Relaxed structures from a DFT study of a Si vacancy near the interface of SiO2 on the polar faces of 4H-SiC

They can include metastable forms and reference structures, such as a clean host or a free molecule. Learned potentials proposed many of the starting structures, and made any amorphous part.

A periodic cell (C91H8O63Si119, charge -3, net moment 1 μB), relaxed in HSE06:
281
Lattice="11.0972 0 0 -0.4268 11.089 0 -0.8096 0.6209 25.9901" pbc="T T T"
C 4.058 4.632 0.506
C 4.935 1.631 0.65
C 3.165 7.623 0.632
C 7.963 1.046 0.736
C 0.968 5.298 0.729
C 6.153 6.86 0.705
C 8.27 9.03 0.704
C 10.849 0.112 0.773
C 1.885 2.38 0.764
C 10.014 3.051 0.795
C 7.032 3.889 0.781
C 9.182 6.066 0.809
C 0.18 8.287 0.806
C 5.305 9.816 0.781
C 2.316 10.56 0.766
Si 3.626 2.895 1.247
Si 2.749 5.849 1.187
Si 5.736 5.126 1.307
Si 4.875 8.086 1.344
Si 7.032 10.326 1.287
Si 1.458 0.661 1.396
Si 6.598 2.174 1.365
Si 0.607 3.577 1.402
Si 8.736 4.318 1.406
Si -0.228 6.582 1.448
Si 7.852 7.319 1.361
Si 1.892 8.817 1.358
Si 9.98 9.497 1.39
Si 4.035 11.041 1.375
Si 9.631 1.365 1.512
C 2.75 5.84 3.121
C 6.595 2.149 3.237
C 3.621 2.896 3.158
C 5.727 5.108 3.192
C 7.876 7.317 3.229
C 4.877 8.07 3.211
C 1.904 8.803 3.23
C 7.035 10.312 3.189
C 4.035 11.034 3.239
C 1.467 0.667 3.26
C 9.602 1.387 3.334
C 0.618 3.606 3.265
C 8.736 4.354 3.265
C -0.222 6.569 3.288
C 9.998 9.519 3.256
Si 2.342 4.121 3.833
Si 4.448 6.339 3.833
Si 6.591 8.569 3.846
Si 6.171 0.426 3.876
Si 3.185 1.176 3.869
Si 0.21 1.893 3.936
Si 8.297 2.631 3.907
Si 5.309 3.382 3.855
Si 10.445 4.842 3.908
Si 7.438 5.593 3.866
Si 1.497 7.069 3.864
Si 9.583 7.803 3.9
Si 3.607 9.304 3.877
Si 0.617 10.025 3.892
Si 8.727 10.748 3.911
C 6.171 0.412 5.749
C 5.313 3.373 5.736
C 2.344 4.119 5.723
C 7.443 5.594 5.739
C 4.455 6.34 5.714
C 1.497 7.07 5.74
C 6.592 8.563 5.722
C 3.609 9.301 5.748
C 3.183 1.171 5.75
C 0.2 1.896 5.794
C 8.296 2.63 5.772
C 10.444 4.848 5.771
C 9.59 7.806 5.763
C 0.621 10.029 5.765
C 8.727 10.753 5.772
Si 1.484 0.665 6.418
Si 9.578 1.391 6.404
Si 6.583 2.13 6.398
Si 3.613 2.887 6.402
Si 0.643 3.628 6.396
Si 8.726 4.362 6.39
Si 5.726 5.106 6.366
Si 2.768 5.838 6.393
Si -0.21 6.579 6.389
Si 7.868 7.331 6.369
Si 4.886 8.065 6.392
Si 1.911 8.799 6.402
Si 10.013 9.531 6.416
Si 7.018 10.272 6.411
Si 4.035 11.02 6.406
C 5.724 5.104 8.221
C -0.205 6.585 8.248
C 7.869 7.338 8.218
C 1.48 0.671 8.288
C 9.575 1.391 8.258
C 6.58 2.119 8.263
C 3.616 2.88 8.282
C 0.646 3.631 8.256
C 8.73 4.361 8.251
C 2.766 5.83 8.253
C 4.886 8.065 8.253
C 1.91 8.804 8.256
C 10.016 9.535 8.282
C 7.024 10.274 8.266
C 4.029 11.017 8.266
Si 6.983 3.858 8.848
Si 9.163 6.127 8.839
Si 7.868 0.9 8.942
Si 1.912 2.401 8.932
Si 10.041 3.107 8.859
Si 4.034 4.612 8.922
Si 1.07 5.354 8.932
Si 6.158 6.837 8.879
Si 0.218 8.306 8.923
Si 8.291 9.049 8.913
Si 2.342 10.514 8.924
Si -0.662 11.267 8.917
Si 4.88 1.631 8.964
Si 3.185 7.56 8.962
Si 5.315 9.787 8.979
C 10.05 3.101 10.708
C 6.979 3.837 10.689
C 9.173 6.133 10.677
C 6.314 6.688 10.696
C 3.039 7.513 10.731
C 5.359 9.946 10.749
C 7.908 0.931 10.837
C 1.903 2.409 10.827
C 4.029 4.614 10.815
C 1.043 5.317 10.824
C 0.179 8.317 10.798
C 8.292 9.06 10.796
C 2.329 10.524 10.798
C -0.664 11.283 10.796
C 4.86 1.668 10.875
Si 8.726 4.366 11.087
Si 1.486 0.666 11.402
Si 9.592 1.436 11.449
Si 6.603 2.147 11.439
Si 5.751 5.098 11.404
Si 2.778 5.898 11.43
Si -0.239 6.569 11.388
Si 7.873 7.329 11.41
Si 1.948 8.766 11.402
Si 10.004 9.547 11.389
Si 6.969 10.266 11.436
Si 3.6 2.915 11.491
Si 0.599 3.623 11.452
Si 4.059 10.95 11.462
C 8.74 4.348 12.81
C 1.48 0.68 13.263
C 5.815 5.091 13.289
C 2.79 5.866 13.345
C -0.276 6.537 13.291
C 7.902 7.283 13.31
C 1.893 8.797 13.293
C 10.017 9.567 13.255
C 7.026 10.284 13.348
C 9.592 1.463 13.423
C 6.624 2.177 13.369
C 0.569 3.629 13.409
C 4.021 10.982 13.403
C 3.581 2.928 13.453
C 4.934 8.072 13.739
Si 10.199 4.802 13.828
Si 7.634 5.452 13.781
Si 9.605 7.82 13.835
Si 6.167 0.421 13.944
Si 3.176 1.143 13.941
Si 8.356 2.885 13.853
Si 5.351 3.412 13.941
Si 4.558 6.357 13.943
Si 1.442 7.076 13.875
Si 0.63 10.034 13.862
Si 8.728 10.783 13.914
Si 0.23 1.878 13.982
Si 2.261 4.216 14.015
Si 6.62 8.529 14.016
Si 3.591 9.193 14.061
C 8.725 4.407 15.119
H 1.275 7.117 15.328
O 9.624 7.97 15.475
O 0.643 10.22 15.516
O 6.064 0.479 15.58
O 2.952 1.043 15.585
O 5.517 3.527 15.597
O 4.688 6.006 15.588
O 8.802 10.554 15.561
O 0.426 1.661 15.66
O 2.01 4.467 15.657
O 7.093 8.59 15.652
O 3.164 9.048 15.72
Si 8.579 9.038 16.114
Si 1.534 0.536 16.186
H 8.712 4.445 16.205
Si 5.155 4.798 16.516
H 10.393 1.731 17.038
Si 6.203 0.794 17.123
Si 2.423 5.112 17.079
O 2.466 6.723 17.137
Si 3.031 8.253 17.107
O 7.437 1.813 17.343
O 3.867 4.471 17.459
O 6.253 5.178 17.654
O 8.856 8.985 17.699
O 4.883 1.52 17.754
O 4.507 8.225 17.781
O 1.241 11.46 17.801
O 10.026 1.583 17.923
O 6.04 10.467 17.883
O 2.03 9.019 18.15
O 1.502 4.577 18.32
Si 8.617 2.177 18.368
O 8.725 3.795 18.54
Si 5.568 9.096 18.595
O 8.945 6.505 18.722
Si 8.406 8.028 18.901
Si 1.47 10.306 18.931
O 6.796 8.115 18.977
Si 4.531 2.229 19.161
Si 5.848 5.03 19.24
O 2.961 2.578 19.332
O 5.432 3.499 19.525
Si 8.672 5.101 19.487
Si 1.868 3.713 19.64
H 4.821 5.968 19.685
O 0.061 10.067 19.689
O 8.203 1.47 19.772
O 4.883 9.545 19.988
O 7.194 5.251 20.124
O 0.501 3.034 20.192
O 2.513 10.649 20.158
O 4.959 1.151 20.281
O 9.029 8.617 20.267
Si 4.064 10.75 20.65
O 9.751 4.883 20.672
Si 10.077 9.705 20.821
O 2.418 4.661 20.875
Si 8.672 1.181 21.276
Si -0.538 3.625 21.291
O 9.238 10.99 21.342
O 9.528 2.481 21.745
O 1.051 6.705 21.767
O -0.257 9.015 22.079
O 7.34 0.956 22.195
Si 1.648 5.25 22.173
O 4.521 10.673 22.21
O 0.399 4.233 22.49
Si 0.188 7.639 22.766
Si 5.619 11.531 23.05
O 9.969 6.791 23.223
O 2.531 5.493 23.508
O 5.215 1.568 23.831
O 1.143 7.924 24.046
O 8.836 4.456 24.119
O 4.114 3.699 24.233
O 9.757 2.03 24.336
O 5.067 5.998 24.313
O 3.927 8.185 24.28
O 6.664 8.255 24.294
O 2.373 10.116 24.344
O 6.171 10.659 24.28
O -0.002 11.253 24.347
O 2.627 1.58 24.376
O 8.709 10.379 24.354
Si 9.59 5.873 24.492
Si 3.675 5.173 24.619
Si 4.08 2.203 24.763
Si 5.31 7.517 24.837
Si 2.434 8.564 24.783
Si 7.308 9.68 24.848
Si 1.497 11.323 24.923
Si 9.631 11.628 24.91
Si 8.798 3.12 25.071
O 7.445 2.146 25.347
O -0.098 5.673 25.304
O 8.543 6.753 25.364
H 0.992 3.01 25.662
H 6.256 4.496 25.678
H -0.649 8.863 25.703
H 4.467 10.45 25.68

A periodic cell (C91H8O63Si119, charge -4), relaxed in HSE06:
281
Lattice="11.0972 0 0 -0.4268 11.089 0 -0.8096 0.6209 25.9901" pbc="T T T"
C 4.057 4.633 0.506
C 4.936 1.632 0.649
C 3.164 7.623 0.632
C 7.963 1.047 0.736
C 0.968 5.297 0.729
C 6.153 6.86 0.704
C 8.269 9.03 0.703
C 10.848 0.112 0.772
C 1.885 2.38 0.764
C 10.014 3.052 0.795
C 7.032 3.889 0.78
C 9.181 6.066 0.809
C 0.179 8.287 0.805
C 5.304 9.816 0.779
C 2.316 10.56 0.765
Si 2.749 5.849 1.192
Si 3.625 2.895 1.251
Si 5.736 5.126 1.311
Si 4.874 8.086 1.347
Si 7.031 10.326 1.292
Si 1.458 0.662 1.399
Si 6.598 2.175 1.369
Si 0.607 3.578 1.406
Si 8.735 4.319 1.41
Si 7.852 7.319 1.364
Si 1.89 8.817 1.362
Si 9.979 9.497 1.393
Si 4.035 11.041 1.377
Si 9.63 1.365 1.516
Si -0.228 6.582 1.451
C 2.75 5.84 3.12
C 6.595 2.148 3.236
C 3.621 2.896 3.156
C 5.727 5.108 3.191
C 7.876 7.317 3.229
C 4.877 8.07 3.21
C 1.903 8.803 3.229
C 7.034 10.312 3.189
C 4.035 11.035 3.238
C 1.466 0.667 3.259
C 9.601 1.387 3.334
C 0.617 3.607 3.265
C 8.736 4.354 3.265
C -0.222 6.569 3.287
C 9.997 9.519 3.255
Si 2.342 4.122 3.838
Si 4.449 6.34 3.84
Si 6.17 0.426 3.881
Si 3.184 1.177 3.873
Si 0.209 1.894 3.941
Si 8.296 2.631 3.913
Si 5.309 3.382 3.86
Si 10.444 4.843 3.913
Si 7.437 5.593 3.872
Si 1.497 7.07 3.869
Si 9.582 7.803 3.905
Si 6.59 8.569 3.852
Si 3.607 9.304 3.882
Si 0.616 10.025 3.896
Si 8.726 10.748 3.917
C 6.17 0.412 5.749
C 3.182 1.172 5.749
C 5.313 3.372 5.735
C 2.344 4.119 5.723
C 7.442 5.594 5.739
C 4.455 6.34 5.713
C 1.497 7.071 5.739
C 6.592 8.562 5.722
C 3.61 9.3 5.747
C 0.199 1.897 5.795
C 8.295 2.63 5.774
C 10.443 4.849 5.772
C 9.591 7.806 5.762
C 0.619 10.03 5.764
C 8.726 10.753 5.772
Si 1.483 0.666 6.422
Si 9.576 1.391 6.41
Si 6.582 2.129 6.406
Si 3.614 2.888 6.408
Si 0.643 3.629 6.403
Si 8.724 4.363 6.399
Si 5.725 5.107 6.379
Si 2.77 5.839 6.4
Si -0.21 6.581 6.397
Si 7.867 7.33 6.382
Si 4.887 8.062 6.409
Si 1.912 8.8 6.407
Si 10.012 9.53 6.422
Si 7.017 10.269 6.417
Si 4.033 11.019 6.411
C 5.722 5.1 8.22
C -0.202 6.585 8.25
C 7.872 7.339 8.217
C 1.477 0.673 8.288
C 9.573 1.391 8.26
C 6.58 2.117 8.265
C 3.616 2.88 8.283
C 0.646 3.632 8.258
C 8.729 4.361 8.254
C 2.769 5.831 8.252
C 4.893 8.058 8.253
C 1.909 8.808 8.254
C 10.015 9.535 8.283
C 7.022 10.27 8.266
C 4.025 11.017 8.264
Si 7.864 0.893 8.948
Si 1.913 2.403 8.935
Si 10.039 3.109 8.864
Si 6.979 3.861 8.863
Si 4.041 4.617 8.927
Si 1.076 5.358 8.938
Si 9.16 6.13 8.854
Si 6.171 6.824 8.946
Si 0.219 8.306 8.928
Si 8.287 9.041 8.918
Si 2.341 10.514 8.925
Si -0.664 11.265 8.92
Si 4.88 1.629 8.969
Si 3.192 7.566 8.966
Si 5.308 9.778 8.983
C 10.053 3.097 10.71
C 6.984 3.807 10.698
C 9.205 6.128 10.685
C 6.307 6.693 10.703
C 3.007 7.522 10.724
C 5.348 9.974 10.743
C 7.912 0.914 10.84
C 1.905 2.41 10.827
C 4.043 4.62 10.814
C 1.06 5.313 10.826
C 0.17 8.322 10.801
C 8.285 9.045 10.794
C 2.323 10.529 10.797
C -0.665 11.28 10.797
C 4.855 1.675 10.877
Si 8.723 4.369 11.085
Si 1.483 0.668 11.4
Si 9.59 1.433 11.445
Si 6.608 2.136 11.434
Si 0.602 3.624 11.449
Si 5.788 5.137 11.372
Si 2.795 5.904 11.422
Si -0.228 6.564 11.385
Si 7.836 7.288 11.377
Si 1.937 8.77 11.396
Si 9.988 9.54 11.385
Si 6.964 10.248 11.429
Si 3.606 2.929 11.484
Si 4.054 10.961 11.455
C 8.743 4.345 12.809
C 1.479 0.68 13.265
C 5.822 5.089 13.285
C 2.796 5.868 13.34
C -0.269 6.535 13.292
C 7.904 7.276 13.305
C 1.89 8.8 13.294
C 10.013 9.565 13.254
C 7.024 10.278 13.347
C 9.592 1.46 13.422
C 6.626 2.17 13.369
C 0.572 3.629 13.41
C 4.019 10.986 13.402
C 3.584 2.93 13.45
Si 8.357 2.884 13.849
Si 10.2 4.801 13.825
Si 7.634 5.452 13.774
Si 9.601 7.813 13.824
C 4.93 8.075 13.759
Si 6.167 0.416 13.936
Si 3.177 1.148 13.935
Si 5.358 3.415 13.928
Si 4.566 6.355 13.928
Si 1.447 7.076 13.87
Si 0.625 10.032 13.857
Si 8.726 10.78 13.907
Si 0.228 1.879 13.977
Si 2.266 4.218 14.004
Si 6.623 8.519 14.006
Si 3.59 9.197 14.054
C 8.731 4.401 15.119
H 1.288 7.117 15.326
O 9.631 7.969 15.47
O 0.638 10.221 15.517
O 6.064 0.472 15.579
O 2.951 1.048 15.584
O 5.515 3.517 15.594
O 4.677 5.998 15.585
O 8.8 10.554 15.56
O 0.421 1.662 15.663
O 2.019 4.466 15.656
O 7.096 8.585 15.653
O 3.155 9.062 15.726
Si 8.582 9.034 16.101
Si 1.533 0.537 16.176
H 8.722 4.437 16.205
Si 5.157 4.792 16.503
H 10.394 1.724 17.025
Si 6.2 0.796 17.115
Si 2.433 5.113 17.07
O 2.471 6.724 17.147
Si 3.03 8.255 17.101
O 7.432 1.817 17.346
O 3.874 4.469 17.464
O 6.255 5.173 17.647
O 8.86 8.985 17.693
O 4.881 1.521 17.753
O 4.505 8.229 17.782
O 1.242 11.461 17.798
O 10.027 1.588 17.915
O 6.039 10.476 17.89
O 2.031 9.014 18.159
O 1.509 4.58 18.316
Si 8.618 2.177 18.361
O 8.725 3.793 18.547
Si 5.568 9.1 18.59
O 8.945 6.506 18.724
Si 8.407 8.032 18.892
Si 1.472 10.308 18.924
O 6.797 8.12 18.977
Si 4.531 2.232 19.157
Si 5.843 5.031 19.227
O 2.961 2.578 19.338
O 5.43 3.5 19.528
Si 8.667 5.103 19.486
Si 1.869 3.718 19.634
H 4.819 5.971 19.676
O 0.064 10.073 19.692
O 8.209 1.467 19.769
O 4.886 9.545 19.989
O 7.187 5.254 20.119
O 0.499 3.043 20.188
O 2.515 10.653 20.156
O 4.961 1.154 20.279
O 9.031 8.619 20.262
Si 4.065 10.752 20.645
O 9.743 4.887 20.676
Si 10.078 9.706 20.817
O 2.418 4.662 20.875
Si 8.673 1.181 21.273
Si -0.54 3.629 21.287
O 9.239 10.989 21.344
O 9.531 2.48 21.743
O 1.05 6.705 21.767
O -0.26 9.013 22.077
O 7.34 0.959 22.191
Si 1.648 5.249 22.172
O 4.521 10.677 22.208
O 0.397 4.234 22.488
Si 0.187 7.638 22.767
Si 5.619 11.534 23.047
O 9.968 6.79 23.223
O 2.53 5.493 23.508
O 5.216 1.571 23.828
O 1.144 7.924 24.044
O 8.838 4.454 24.117
O 4.111 3.7 24.23
O 9.757 2.03 24.335
O 5.064 5.999 24.31
O 3.925 8.185 24.278
O 6.661 8.257 24.292
O 2.369 10.115 24.342
O 6.172 10.661 24.275
O -0.002 11.255 24.346
O 2.63 1.577 24.373
O 8.708 10.38 24.352
Si 9.589 5.872 24.494
Si 3.673 5.173 24.622
Si 4.08 2.204 24.765
Si 5.308 7.517 24.84
Si 2.433 8.565 24.786
Si 7.307 9.682 24.85
Si 1.496 11.323 24.925
Si 9.631 11.629 24.913
Si 8.799 3.12 25.074
O 7.446 2.146 25.345
O -0.098 5.675 25.303
O 8.539 6.75 25.361
H 0.991 3.011 25.661
H 6.256 4.496 25.678
H -0.65 8.864 25.702
H 4.466 10.45 25.678

A periodic cell (C91H8O63Si119), relaxed in HSE06:
281
Lattice="11.0972 0 0 -0.4268 11.089 0 -0.8096 0.6209 25.9901" pbc="T T T"
C 4.063 4.62 0.523
C 3.172 7.61 0.646
C 4.939 1.62 0.672
C 0.977 5.286 0.743
C 6.16 6.849 0.722
C 8.278 9.019 0.718
C 10.859 0.1 0.788
C 7.972 1.033 0.752
C 1.894 2.366 0.784
C 10.023 3.037 0.812
C 7.038 3.876 0.797
C 9.191 6.055 0.822
C 0.19 8.277 0.828
C 5.312 9.803 0.802
C 2.325 10.547 0.784
Si 2.758 5.838 1.192
Si 3.633 2.883 1.256
Si 5.741 5.115 1.31
Si 7.041 10.312 1.293
Si 1.466 0.647 1.405
Si 6.603 2.16 1.37
Si 0.615 3.565 1.406
Si 8.745 4.305 1.406
Si 7.859 7.309 1.363
Si 4.881 8.072 1.351
Si 1.903 8.805 1.368
Si 9.988 9.487 1.397
Si 4.041 11.028 1.385
Si 9.641 1.35 1.519
Si -0.218 6.571 1.455
C 2.76 5.828 3.143
C 3.627 2.882 3.183
C 5.734 5.096 3.21
C 7.884 7.304 3.246
C 4.885 8.056 3.235
C 7.041 10.296 3.21
C 1.477 0.652 3.283
C 6.601 2.134 3.253
C 0.629 3.594 3.281
C 8.744 4.341 3.276
C -0.211 6.557 3.306
C 1.917 8.79 3.255
C 10.008 9.507 3.278
C 4.042 11.017 3.264
C 9.611 1.371 3.351
Si 2.351 4.112 3.84
Si 4.457 6.326 3.84
Si 6.178 0.41 3.879
Si 3.194 1.161 3.878
Si 0.219 1.88 3.937
Si 8.306 2.616 3.9
Si 5.317 3.37 3.856
Si 10.455 4.829 3.903
Si 7.446 5.578 3.861
Si 1.508 7.058 3.869
Si 9.59 7.789 3.9
Si 6.599 8.555 3.851
Si 3.618 9.288 3.892
Si 0.629 10.009 3.901
Si 8.732 10.733 3.917
C 4.467 6.327 5.746
C 6.176 0.396 5.767
C 3.195 1.153 5.779
C 0.208 1.883 5.808
C 8.303 2.613 5.776
C 5.321 3.363 5.754
C 2.356 4.115 5.751
C 10.454 4.835 5.777
C 7.453 5.577 5.75
C 1.507 7.06 5.761
C 9.594 7.791 5.781
C 6.599 8.545 5.752
C 3.625 9.279 5.792
C 0.635 10.011 5.795
C 8.727 10.735 5.796
Si 1.489 0.654 6.417
Si 9.584 1.378 6.394
Si 6.591 2.116 6.382
Si 3.621 2.876 6.399
Si 0.651 3.616 6.39
Si 8.741 4.34 6.368
Si 5.742 5.093 6.359
Si 2.775 5.838 6.405
Si -0.201 6.565 6.376
Si 7.874 7.306 6.361
Si 4.905 8.039 6.404
Si 1.923 8.779 6.421
Si 10.02 9.516 6.41
Si 7.014 10.258 6.417
Si 4.049 11.004 6.422
C 8.746 4.337 8.24
C 5.744 5.078 8.248
C -0.191 6.574 8.246
C 7.888 7.308 8.243
C 1.481 0.663 8.299
C 9.576 1.375 8.262
C 6.583 2.099 8.258
C 3.621 2.872 8.292
C 0.655 3.624 8.265
C 2.78 5.85 8.306
C 4.927 8.019 8.324
C 1.933 8.78 8.31
C 10.02 9.521 8.29
C 7.002 10.254 8.31
C 4.047 10.99 8.317
Si 10.053 3.088 8.847
Si 7.013 3.82 8.816
Si 9.194 6.089 8.806
Si 7.87 0.893 8.919
Si 1.915 2.394 8.93
Si 4.038 4.598 8.913
Si 1.073 5.346 8.917
Si 6.215 6.773 8.896
Si 0.214 8.294 8.919
Si 8.301 9.035 8.897
Si 2.332 10.517 8.937
Si -0.663 11.256 8.913
Si 4.884 1.631 8.96
Si 3.237 7.573 9.002
Si 5.299 9.731 9.003
C 9.178 6.089 10.646
C 10.063 3.078 10.706
C 7.009 3.822 10.658
C 7.842 0.884 10.82
C 1.909 2.426 10.83
C 4.063 4.649 10.809
C 1.085 5.374 10.818
C 0.194 8.302 10.797
C 8.253 9.009 10.781
C 2.296 10.547 10.809
C -0.69 11.266 10.799
C 4.863 1.644 10.871
C 3.317 7.672 10.92
C 5.215 9.653 10.914
Si 8.751 4.329 11.08
Si 5.806 5.048 11.334
Si 7.916 7.26 11.335
Si 1.455 0.686 11.412
Si 6.58 2.138 11.445
Si -0.241 6.577 11.392
Si 10.001 9.529 11.391
Si 6.944 10.225 11.437
Si 9.562 1.406 11.454
Si 3.608 2.908 11.496
Si 0.615 3.639 11.458
Si 2.812 5.918 11.46
Si 1.935 8.83 11.459
Si 3.987 10.934 11.523
C 4.401 8.542 11.722
C 8.726 4.341 12.799
C 5.811 5.136 13.185
C 7.837 7.266 13.197
C 4.827 8.132 13.222
C 1.445 0.699 13.267
C 2.763 5.886 13.35
C -0.316 6.541 13.282
C 1.818 8.818 13.315
C 9.976 9.569 13.253
C 6.982 10.295 13.303
C 9.553 1.458 13.426
C 6.598 2.201 13.367
C 3.562 2.954 13.449
C 0.546 3.644 13.404
C 3.987 11.027 13.418
Si 10.174 4.806 13.832
Si 7.621 5.445 13.756
Si 4.534 6.378 13.818
Si 9.551 7.823 13.794
Si 8.331 2.892 13.861
Si 5.327 3.454 13.913
Si 1.388 7.096 13.894
Si 6.578 8.541 13.856
Si 0.577 10.064 13.89
Si 8.683 10.777 13.913
Si 6.133 0.45 13.956
Si 3.134 1.177 13.962
Si 0.195 1.891 13.989
Si 2.229 4.226 14.031
Si 3.517 9.25 13.982
C 8.688 4.43 15.112
H 1.214 7.128 15.34
O 4.825 6.269 15.449
O 9.425 7.907 15.418
O 5.515 3.734 15.525
O 6.891 8.538 15.496
O 0.618 10.247 15.533
O 8.662 10.488 15.536
O 6.079 0.465 15.571
O 2.909 1.073 15.59
O 1.964 4.518 15.645
O 3.304 8.984 15.63
O 0.384 1.687 15.65
Si 8.377 8.973 16.067
Si 1.49 0.576 16.216
H 8.659 4.482 16.196
Si 5.187 5.029 16.443
Si 6.211 0.749 17.137
H 10.368 1.779 17.087
Si 2.389 5.194 17.064
O 2.415 6.805 17.057
Si 3.058 8.299 17.083
O 7.422 1.792 17.337
O 3.888 4.667 17.329
O 6.266 5.366 17.594
O 8.654 8.909 17.63
O 4.861 1.437 17.726
O 1.617 0.442 17.816
O 4.509 8.213 17.785
O 6.071 10.405 17.845
O 9.99 1.553 17.946
O 2.074 9.144 18.057
O 1.523 4.646 18.314
Si 8.585 2.169 18.39
O 8.698 3.791 18.505
Si 5.551 9.087 18.636
O 8.925 6.488 18.707
Si 8.346 7.99 18.914
Si 1.466 10.36 18.93
Si 4.542 2.241 19.099
O 6.738 8.079 19.068
O 2.987 2.651 19.231
Si 5.856 5.073 19.179
O 5.484 3.511 19.299
Si 8.667 5.083 19.481
Si 1.887 3.752 19.628
H 4.793 5.945 19.666
O 0.066 10.044 19.66
O 8.163 1.476 19.79
O 4.838 9.609 19.972
O 7.18 5.245 20.097
O 2.498 10.719 20.149
O 0.524 3.056 20.155
O 9.036 8.623 20.213
O 4.947 1.223 20.278
O 9.746 4.859 20.655
Si 4.047 10.821 20.657
Si 10.08 9.695 20.802
O 2.445 4.672 20.87
Si 8.677 1.174 21.284
Si -0.516 3.615 21.276
O 9.236 10.977 21.314
O 9.565 2.459 21.73
O 1.063 6.703 21.766
O -0.264 8.999 22.057
O 7.357 0.958 22.22
Si 1.664 5.251 22.172
O 4.515 10.724 22.206
O 0.418 4.226 22.472
Si 0.194 7.634 22.763
Si 5.631 11.538 23.069
O 9.983 6.779 23.23
O 2.539 5.492 23.514
O 5.239 1.566 23.872
O 1.145 7.929 24.048
O 8.846 4.449 24.139
O 9.771 2.02 24.345
O 4.111 3.689 24.252
O 5.078 5.981 24.337
O 3.936 8.17 24.295
O 6.679 8.233 24.315
O 6.169 10.633 24.283
O 2.633 1.571 24.396
O 2.396 10.11 24.366
O 8.715 10.368 24.367
O 0.008 11.231 24.365
Si 9.605 5.866 24.5
Si 3.678 5.165 24.623
Si 4.084 2.194 24.778
Si 5.319 7.502 24.845
Si 2.442 8.553 24.785
Si 7.316 9.666 24.851
Si 1.507 11.31 24.933
Si 9.64 11.616 24.916
Si 8.811 3.108 25.078
O -0.085 5.659 25.32
O 7.463 2.125 25.367
O 8.567 6.752 25.382
H 1.003 2.993 25.68
H 6.258 4.483 25.693
H -0.635 8.854 25.724
H 4.473 10.437 25.7
